Relaxed structures: P-3m1 TiS2(0001) on Fm-3m BaF2(111)

7 cells of TiS2(0001) on 4 of BaF2(111), with [1-540] along [10-1]; the film is strained by −3.6% and −3.6% in the plane and +3.1% along its normal. The learned potential PET-MAD placed the film on the substrate, for up to three pairs of terminations. DFT then relaxed up to 6 Å on each side of the interface, with the rest of the substrate held and the rest of the film rigid, and the same atoms of each slab alone.

The interface (24 Ba, 48 F, 56 S and 28 Ti atoms), relaxed in r2SCAN+rVV10:
156
Lattice="8.7048 0 0 -4.3524 7.5386 0 0 0 56" pbc="T T F"
F -2.176 3.768 6.654
F 2.177 3.768 6.654
F -4.352 7.537 6.654
F 0.001 7.537 6.654
Ba 2.173 1.251 7.479
Ba 6.526 1.251 7.479
Ba -0.003 5.02 7.479
Ba 4.349 5.02 7.479
F -0.001 2.509 8.387
F 4.352 2.509 8.387
F -2.177 6.278 8.387
F 2.175 6.278 8.387
F 2.177 1.258 10.123
F 6.529 1.258 10.123
F 0.001 5.028 10.123
F 4.353 5.028 10.123
Ba -0.005 2.512 11.033
Ba 4.348 2.512 11.033
Ba -2.181 6.282 11.033
Ba 2.172 6.282 11.033
F 0 0 11.934
F 4.352 0 11.934
F -2.176 3.769 11.934
F 2.176 3.769 11.934
F 0 2.513 13.711
F 4.352 2.513 13.711
F -2.176 6.282 13.711
F 2.176 6.282 13.711
Ba 0 0 14.599
Ba 4.352 0 14.599
Ba -2.176 3.769 14.599
Ba 2.176 3.769 14.599
F 2.176 1.256 15.488
F 6.529 1.256 15.488
F 0 5.026 15.488
F 4.352 5.026 15.488
F 0 0 17.265
F 4.352 0 17.265
F -2.176 3.769 17.265
F 2.176 3.769 17.265
Ba 2.176 1.256 18.153
Ba 6.529 1.256 18.153
Ba 0 5.026 18.153
Ba 4.352 5.026 18.153
F 0 2.513 19.041
F 4.352 2.513 19.041
F -2.176 6.282 19.041
F 2.176 6.282 19.041
F 2.176 1.256 20.818
F 6.529 1.256 20.818
F 0 5.026 20.818
F 4.352 5.026 20.818
Ba 0.001 2.514 21.722
Ba 4.351 2.515 21.718
Ba -2.178 6.282 21.71
Ba 2.177 6.28 21.718
F 0.001 0.001 22.626
F -2.176 3.771 22.624
F 2.175 3.769 22.635
F -0.001 7.537 22.613
F -2.184 6.28 24.344
F 0.004 2.517 24.363
F 4.346 2.522 24.352
F 2.183 6.273 24.353
Ba -0.003 7.533 25.243
Ba -2.182 3.78 25.259
Ba 2.178 3.768 25.284
Ba -4.35 7.537 25.26
F 2.188 1.24 26.044
F 6.516 1.263 25.983
F 0.002 5.031 26.045
F 4.348 5.032 26.064
S 3.729 0.068 28.78
S 6.842 1.146 28.811
S 1.234 2.218 28.781
S 4.358 3.293 28.768
S -1.243 4.371 28.787
S 1.865 5.458 28.767
S -3.729 6.53 28.78
Ti 1.865 0.435 30.238
Ti 4.981 1.504 30.243
Ti 2.488 3.659 30.215
Ti 5.593 4.738 30.234
Ti 0 5.808 30.235
Ti 3.11 6.893 30.24
Ti -0.625 2.581 30.254
S 0.007 0.787 31.697
S 3.109 1.873 31.682
S 6.213 2.949 31.696
S 0.631 4.025 31.686
S 3.73 5.093 31.682
S -1.864 6.175 31.681
S 1.242 7.246 31.689
S 3.735 0.067 34.62
S 6.844 1.144 34.62
S 1.248 2.221 34.62
S 4.357 3.298 34.62
S -1.239 4.375 34.62
S 1.87 5.452 34.62
S -3.726 6.529 34.62
Ti 1.87 0.427 36.074
Ti 4.979 1.504 36.074
Ti -0.617 2.581 36.074
Ti 2.492 3.658 36.074
Ti 5.601 4.735 36.074
Ti 0.005 5.812 36.074
Ti 3.114 6.889 36.074
S 0.004 0.786 37.529
S 3.113 1.863 37.529
S 6.221 2.94 37.529
S 0.625 4.017 37.529
S 3.734 5.094 37.529
S -1.862 6.171 37.529
S 1.247 7.247 37.529
S 3.735 0.067 40.522
S 6.844 1.144 40.522
S 1.248 2.221 40.522
S 4.357 3.298 40.522
S -1.239 4.375 40.522
S 1.87 5.452 40.522
S -3.726 6.529 40.522
Ti 1.87 0.427 41.977
Ti 4.979 1.504 41.977
Ti -0.617 2.581 41.977
Ti 2.492 3.658 41.977
Ti 5.601 4.735 41.977
Ti 0.005 5.812 41.977
Ti 3.114 6.889 41.977
S 0.004 0.786 43.431
S 3.113 1.863 43.431
S 6.221 2.94 43.431
S 0.625 4.017 43.431
S 3.734 5.094 43.431
S -1.862 6.171 43.431
S 1.247 7.247 43.431
S 3.732 0.059 46.402
S 6.841 1.136 46.402
S 1.246 2.213 46.402
S 4.354 3.29 46.402
S -1.242 4.367 46.402
S 1.867 5.444 46.402
S -3.729 6.521 46.402
Ti 1.865 0.413 47.853
Ti 4.974 1.49 47.853
Ti -0.622 2.567 47.853
Ti 2.487 3.644 47.853
Ti 5.596 4.721 47.853
Ti 0 5.798 47.853
Ti 3.109 6.875 47.853
S 0.001 0.777 49.314
S 3.11 1.854 49.314
S 6.219 2.931 49.314
S 0.623 4.007 49.314
S 3.732 5.084 49.314
S -1.864 6.161 49.314
S 1.245 7.238 49.314

The strained slab of P-3m1 TiS2(0001) alone (56 S and 28 Ti atoms), relaxed in r2SCAN+rVV10:
84
Lattice="8.7048 0 0 -4.3524 7.5386 0 0 0 33.6" pbc="T T F"
S 3.73 0.059 6.513
S 6.839 1.136 6.513
S 1.243 2.213 6.513
S 4.352 3.29 6.513
S -1.244 4.367 6.513
S 1.865 5.444 6.513
S -3.731 6.521 6.513
Ti 1.867 0.419 7.973
Ti 4.976 1.496 7.973
Ti -0.62 2.573 7.973
Ti 2.489 3.649 7.973
Ti 5.598 4.726 7.973
Ti 0.002 5.803 7.973
Ti 3.11 6.88 7.973
S 0.001 0.777 9.424
S 3.11 1.854 9.424
S 6.218 2.931 9.424
S 0.622 4.008 9.424
S 3.731 5.085 9.424
S -1.865 6.162 9.424
S 1.244 7.239 9.424
S 3.728 0.061 12.393
S 6.837 1.138 12.393
S 1.241 2.215 12.393
S 4.35 3.292 12.393
S -1.246 4.369 12.393
S 1.863 5.446 12.393
S -3.733 6.523 12.393
Ti 1.863 0.421 13.847
Ti 4.972 1.498 13.847
Ti -0.624 2.575 13.847
Ti 2.485 3.652 13.847
Ti 5.594 4.729 13.847
Ti -0.002 5.806 13.847
Ti 3.107 6.882 13.847
S -0.003 0.78 15.302
S 3.105 1.856 15.302
S 6.214 2.933 15.302
S 0.618 4.01 15.302
S 3.727 5.087 15.302
S -1.869 6.164 15.302
S 1.24 7.241 15.302
S 3.728 0.061 18.296
S 6.837 1.138 18.296
S 1.241 2.215 18.296
S 4.35 3.292 18.296
S -1.246 4.369 18.296
S 1.863 5.446 18.296
S -3.733 6.523 18.296
Ti 1.863 0.421 19.75
Ti 4.972 1.498 19.75
Ti -0.624 2.575 19.75
Ti 2.485 3.652 19.75
Ti 5.594 4.729 19.75
Ti -0.002 5.806 19.75
Ti 3.107 6.882 19.75
S -0.003 0.78 21.204
S 3.105 1.856 21.204
S 6.214 2.933 21.204
S 0.618 4.01 21.204
S 3.727 5.087 21.204
S -1.869 6.164 21.204
S 1.24 7.241 21.204
S 3.726 0.053 24.175
S 6.834 1.13 24.175
S 1.238 2.207 24.175
S 4.347 3.284 24.175
S -1.249 4.361 24.175
S 1.86 5.438 24.175
S -3.736 6.514 24.175
Ti 1.859 0.407 25.626
Ti 4.967 1.484 25.626
Ti -0.629 2.561 25.626
Ti 2.48 3.637 25.626
Ti 5.589 4.714 25.626
Ti -0.007 5.791 25.626
Ti 3.102 6.868 25.626
S -0.006 0.77 27.087
S 3.103 1.847 27.087
S 6.212 2.924 27.087
S 0.616 4.001 27.087
S 3.725 5.078 27.087
S -1.871 6.155 27.087
S 1.238 7.232 27.087
